Relaxed crystal structures

Bi4In4O15(OH) (Pm), no spin, relaxed in r2SCAN:
{"group": "Pm", "cell": {"a": 6.91, "b": 6.735, "c": 7.03, "beta": 91.59}, "sites": [["Bi", "1a", 0, 0, 0], ["Bi", "1a", 0.4675, 0, 0.512], ["Bi", "1b", 0.4739, 0.5, 0.5109], ["Bi", "1b", 0.9718, 0.5, 0.0015], ["In", "2c", 0.4717, 0.2577, 0.0105], ["In", "2c", 0.9722, 0.2503, 0.5013], ["O", "1a", 0.1665, 0, 0.5185], ["O", "1a", 0.2967, 0, 0.9921], ["O", "1a", 0.6803, 0, 0.0615], ["O", "1a", 0.7701, 0, 0.4653], ["O", "1b", 0.1711, 0.5, 0.5203], ["O", "1b", 0.274, 0.5, 0.9898], ["O", "1b", 0.6699, 0.5, 0.0184], ["O", "1b", 0.7769, 0.5, 0.4967], ["O", "2c", 0.4598, 0.2506, 0.3182], ["O", "2c", 0.4925, 0.2461, 0.704], ["O", "2c", 0.9569, 0.2438, 0.8109], ["O", "2c", 0.9921, 0.2487, 0.1926], ["H", "1a", 0.7027, 0, 0.2014]]}
